Relaxed crystal structures

Rb2S (P63/mmc), relaxed in r2SCAN+rVV10:
{"group": "P6_3/mmc", "cell": {"a": 5.498, "c": 7.246}, "sites": [["Rb", "2a", 0, 0, 0], ["Rb", "2d", "1/3", "2/3", 0.75], ["S", "2c", "1/3", "2/3", 0.25]]}

RbS (Pbam), relaxed in r2SCAN+rVV10:
{"group": "Pbam", "cell": {"a": 5.369, "b": 10.035, "c": 4.26}, "sites": [["Rb", "4h", 0.3348, 0.1402, 0.5], ["S", "4g", 0.8798, 0.0851, 0]]}

RbS (Cmce), relaxed in r2SCAN+rVV10:
{"group": "Cmce", "cell": {"a": 8.521, "b": 8.815, "c": 7.545}, "sites": [["Rb", "8e", 0.25, 0.3486, 0.25], ["S", "8f", 0, 0.0953, 0.0858]]}

Rb4S3 (Pmmm), relaxed in r2SCAN+rVV10:
{"group": "Pmmm", "cell": {"a": 5.141, "b": 6.324, "c": 8.488}, "sites": [["Rb", "2s", 0.5, 0, 0.2353], ["Rb", "2r", 0, 0.5, 0.2802], ["S", "2m", 0, 0.1663, 0], ["S", "1h", 0.5, 0.5, 0.5]]}

Rb2S (P-62m), relaxed in r2SCAN+rVV10:
{"group": "P-62m", "cell": {"a": 8.454, "c": 4.947}, "sites": [["Rb", "3f", 0.2554, 0, 0], ["Rb", "3g", 0.5829, 0, 0.5], ["S", "1b", 0, 0, 0.5], ["S", "2c", "1/3", "2/3", 0]]}

RbS (P63/mmc), relaxed in r2SCAN+rVV10:
{"group": "P6_3/mmc", "cell": {"a": 5.33, "c": 10.564}, "sites": [["Rb", "2a", 0, 0, 0], ["Rb", "2c", "1/3", "2/3", 0.25], ["S", "4f", "1/3", "2/3", 0.6487]]}

RbS (P3121), relaxed in r2SCAN+rVV10:
{"group": "P3_121", "cell": {"a": 6.058, "c": 13.268}, "sites": [["Rb", "6c", 0.445, 0.105, 0.5671], ["S", "3a", 0.5633, 0, "1/3"], ["S", "3a", 0.2125, 0, "1/3"]]}
